Relaxed point defects in Zr5NbC6 (C2/m)

Each is one defect in a periodic cell, named by the atoms that it adds and removes. Nearby atoms may have rearranged, and its site needn't be the most stable one. Unless it was free, the lattice is the bulk crystal's, which may come from another functional.

O in place of one C atom (C29Nb5OZr25), relaxed in r2SCAN:
60
Lattice="-7.625 0 5.3895 6.6686 4.9514 5.3928 13.3372 19.8057 10.7856" pbc="T T T"
C 0.98 1.602 1.392
Zr -0.98 1.673 2.681
Zr 1.907 3.291 2.698
C -2.864 1.612 4.019
C -0.02 3.324 4.017
C 2.898 4.951 4.03
Zr -4.774 1.671 5.365
Zr -1.911 3.3 5.39
Zr 0.952 4.951 5.393
Zr 3.814 6.597 5.393
C 1.908 6.596 6.741
C -3.792 3.343 6.765
C -0.988 4.951 6.759
C 4.79 8.262 6.78
C 7.578 9.903 6.763
Nb -2.869 4.951 8.082
Zr -0.005 6.593 8.089
Zr 2.85 8.26 8.085
Nb 5.719 9.903 8.091
Zr 8.576 11.563 8.091
C 0.987 4.951 9.404
C -1.93 6.576 9.411
C 0.935 8.277 9.415
C 3.844 9.903 9.409
C 6.649 11.531 9.41
C 9.493 13.253 9.399
Zr -0.956 8.258 10.78
Zr 1.901 9.903 10.784
Zr 4.757 11.554 10.783
Zr 7.628 13.179 10.815
Zr 10.476 14.854 10.778
Zr 13.347 19.806 10.795
C 5.733 13.243 12.143
C 8.534 14.854 12.135
C 2.877 11.511 12.158
C 11.459 16.495 12.173
C 14.317 18.204 12.178
C 11.403 19.806 12.162
Nb 15.394 19.806 13.379
Zr 3.828 13.186 13.49
Nb 6.653 14.854 13.478
Zr 9.519 16.497 13.478
Zr 12.358 18.132 13.467
Nb 9.524 19.806 13.49
C 4.804 14.854 14.813
C 7.604 16.48 14.807
C 10.473 18.194 14.805
C 16.161 21.407 14.791
O 13.281 19.806 14.877
Zr 5.713 16.499 16.173
Zr 8.564 18.135 16.151
Zr 11.374 19.806 16.21
Zr 14.296 21.481 16.208
Zr 17.151 23.111 16.179
C 12.401 21.417 17.536
C 15.246 23.113 17.527
C 9.474 19.806 17.554
Zr 10.497 21.474 18.883
Zr 13.332 23.115 18.875
C 11.407 23.132 20.196

B in place of one C atom (BC29Nb5Zr25), relaxed in r2SCAN:
60
Lattice="-7.625 0 5.3895 6.6686 4.9514 5.3928 13.3372 19.8057 10.7856" pbc="T T T"
C 0.975 1.611 1.366
Zr -0.967 1.622 2.676
Zr 1.933 3.303 2.675
C -2.888 1.612 4.018
B -0.026 3.343 4.014
C 2.906 4.957 4.022
Zr -4.769 1.644 5.385
Zr -1.935 3.302 5.411
Zr 0.965 4.976 5.413
Zr 3.813 6.606 5.388
Zr 6.669 8.252 5.394
C -3.796 3.332 6.763
C 4.724 4.95 6.759
C -0.996 4.959 6.771
C 1.923 6.573 6.768
C 4.775 8.282 6.757
C 7.589 9.907 6.753
Nb -2.857 4.957 8.091
Zr -0.007 6.603 8.089
Zr 2.858 8.254 8.09
Nb 5.709 9.913 8.081
Zr 8.573 11.55 8.089
C -1.925 6.574 9.41
C 0.931 8.283 9.41
C 3.836 9.906 9.416
C 6.65 11.533 9.414
C 9.507 13.235 9.408
Zr 1.898 9.908 10.777
Zr 4.761 11.553 10.784
Zr 7.617 13.205 10.78
Zr 10.483 14.852 10.784
Zr 13.339 16.505 10.786
C 11.445 16.483 12.148
C 2.873 11.525 12.156
C 5.73 13.237 12.157
C 8.536 14.851 12.158
C 14.31 18.185 12.157
Zr 3.806 13.206 13.477
Nb 6.661 14.857 13.478
Zr 9.525 16.505 13.483
Zr 12.387 18.152 13.482
Nb 9.523 19.803 13.485
Nb 15.242 19.808 13.483
C 4.798 14.852 14.807
C 7.597 16.476 14.801
C 10.459 18.186 14.808
C 7.654 19.803 14.807
C 13.376 19.798 14.805
C 16.182 21.419 14.803
Zr 8.572 18.154 16.178
Zr 5.716 19.803 16.172
Zr 11.43 19.807 16.174
Zr 14.301 21.436 16.194
Zr 17.144 23.107 16.175
C 9.487 19.803 17.544
C 12.399 21.417 17.559
C 15.265 23.14 17.557
Zr 10.479 21.449 18.875
Zr 13.335 23.108 18.871
C 11.41 23.139 20.195

Cl in place of one C atom (C29ClNb5Zr25), relaxed in r2SCAN:
60
Lattice="-7.625 0 5.3895 6.6686 4.9514 5.3928 13.3372 19.8057 10.7856" pbc="T T T"
C -1.935 0.002 1.373
C 0.979 1.614 1.385
Zr -1.039 1.786 2.602
Zr 1.91 3.294 2.697
C -5.68 0.002 4.02
C -2.855 1.626 4.026
C -0.017 3.338 4.019
C 2.903 4.954 4.027
Zr -4.776 1.683 5.362
Zr -1.908 3.303 5.395
Zr 0.953 4.954 5.394
Zr 3.825 6.594 5.374
C -3.789 3.351 6.767
C -0.987 4.954 6.769
C 1.93 6.565 6.776
C 4.771 8.292 6.75
C 7.58 9.905 6.759
Nb -2.867 4.954 8.075
Zr -0.011 6.583 8.11
Zr 2.847 8.27 8.107
Nb 5.727 9.905 8.097
Zr 8.579 11.565 8.089
C -1.926 6.578 9.411
C 0.938 8.281 9.421
C 3.844 9.905 9.417
C 6.652 11.521 9.412
C 9.497 13.243 9.398
Zr -0.947 8.271 10.766
Zr 1.906 9.905 10.791
Zr 4.761 11.556 10.787
Zr 10.467 14.857 10.772
Zr 13.35 19.808 10.804
Zr 7.687 13.064 10.912
C 8.536 14.857 12.145
C 11.44 16.47 12.143
C 2.88 11.508 12.16
C 5.743 13.239 12.151
C 14.316 18.196 12.171
Nb 15.458 19.808 13.338
Zr 12.298 18.024 13.387
Zr 3.837 13.18 13.496
Nb 6.662 14.857 13.474
Zr 9.516 16.491 13.5
Nb 9.531 19.808 13.487
C 4.805 14.857 14.81
C 7.607 16.481 14.814
C 10.483 18.184 14.812
Cl 13.375 19.808 14.822
C 16.166 21.421 14.79
Zr 8.561 18.127 16.148
Zr 5.722 16.491 16.159
Zr 17.162 23.12 16.159
Zr 11.286 19.808 16.268
Zr 14.355 21.601 16.305
C 9.495 19.808 17.543
C 12.412 21.426 17.544
C 15.267 23.148 17.562
Zr 10.506 21.484 18.889
Zr 13.327 23.13 18.896
C 11.411 23.135 20.196

N in place of one C atom (C29NNb5Zr25), relaxed in r2SCAN:
60
Lattice="-7.625 0 5.3895 6.6686 4.9514 5.3928 13.3372 19.8057 10.7856" pbc="T T T"
C 0.977 1.611 1.381
Nb -3.818 0 2.699
Zr -0.953 1.642 2.703
Zr 1.906 3.3 2.697
C -5.681 0 4.016
C -2.872 1.614 4.019
C -0.018 3.323 4.018
C 2.896 4.951 4.027
Zr -4.77 1.659 5.381
Zr -1.91 3.302 5.39
Zr 0.952 4.951 5.394
Zr 3.811 6.602 5.397
Zr 6.668 8.253 5.395
C -3.793 3.337 6.763
C -0.988 4.951 6.758
C 1.917 6.58 6.756
C 4.785 8.276 6.773
C 7.58 9.903 6.762
Nb -2.864 4.951 8.088
Zr -0.003 6.599 8.085
Zr 2.854 8.254 8.084
Nb 5.712 9.903 8.084
Zr 8.575 11.555 8.09
C -1.929 6.572 9.41
C 0.933 8.282 9.411
C 3.845 9.903 9.41
C 6.65 11.531 9.411
C 9.502 13.245 9.405
Zr 1.901 9.903 10.782
Zr 4.759 11.553 10.783
Zr 7.614 13.211 10.782
Zr 10.48 14.854 10.784
Zr 13.336 16.504 10.787
Zr 13.341 19.806 10.788
C 5.731 13.24 12.149
C 8.533 14.854 12.14
C 2.875 11.517 12.156
C 11.453 16.481 12.166
C 14.314 18.195 12.167
C 11.404 19.806 12.16
Nb 15.313 19.806 13.435
Zr 3.814 13.197 13.484
Nb 6.659 14.854 13.482
Zr 9.523 16.503 13.477
Zr 12.384 18.164 13.488
C 4.801 14.854 14.808
C 7.601 16.475 14.804
C 10.465 18.192 14.805
N 13.329 19.806 14.841
C 16.17 21.415 14.798
Zr 8.567 18.147 16.166
Zr 11.413 19.806 16.185
Zr 14.283 21.449 16.175
Zr 17.148 23.107 16.183
C 12.4 21.42 17.542
C 15.254 23.129 17.541
C 9.471 19.806 17.556
Zr 10.483 21.463 18.877
Zr 13.334 23.109 18.87
C 11.408 23.136 20.196

Si in place of one C atom (C29Nb5SiZr25), relaxed in r2SCAN:
60
Lattice="-7.625 0 5.3895 6.6686 4.9514 5.3928 13.3372 19.8057 10.7856" pbc="T T T"
C 0.978 1.609 1.358
Zr -1.004 1.544 2.618
Zr 2.021 3.301 2.625
C -2.891 1.605 4.021
Si -0.017 3.338 4.02
C 2.916 4.969 4.025
Zr -4.772 1.633 5.379
Zr 3.821 6.616 5.379
Zr -2.008 3.303 5.476
Zr 1.017 5.05 5.485
C 4.771 8.29 6.744
C 7.593 9.923 6.738
C -3.792 3.327 6.763
C -0.992 4.969 6.783
C 1.936 6.596 6.785
Nb 5.656 10.016 7.995
Nb -2.839 4.979 8.108
Zr -0.007 6.613 8.1
Zr 2.866 8.26 8.097
Zr 8.577 11.553 8.089
C -1.922 6.575 9.408
C 0.933 8.286 9.412
C 3.825 9.923 9.419
C 6.652 11.553 9.412
C 9.512 13.238 9.405
Zr -0.951 8.254 10.784
Zr 1.893 9.921 10.77
Zr 4.764 11.558 10.785
Zr 7.619 13.207 10.78
Zr 10.487 14.845 10.767
C 11.444 16.494 12.14
C 2.879 11.532 12.158
C 5.733 13.24 12.163
C 8.549 14.836 12.17
C 14.319 18.189 12.156
Zr 3.81 13.206 13.473
Nb 6.652 14.847 13.489
Zr 9.518 16.515 13.497
Zr 12.395 18.156 13.485
Nb 9.523 19.794 13.511
Nb 15.253 19.796 13.478
C 4.805 14.85 14.804
C 7.601 16.481 14.807
C 10.46 18.192 14.812
C 7.659 19.802 14.81
C 13.377 19.787 14.808
C 16.196 21.416 14.801
Zr 5.727 16.516 16.162
Zr 8.577 18.154 16.186
Zr 5.729 19.798 16.166
Zr 11.434 19.806 16.179
Zr 17.146 23.11 16.17
Zr 14.341 21.368 16.253
C 9.49 19.798 17.547
C 18.062 24.736 17.528
C 12.399 21.411 17.572
C 15.274 23.143 17.571
Zr 10.492 21.436 18.885
Zr 13.339 23.11 18.876
C 11.416 23.142 20.197
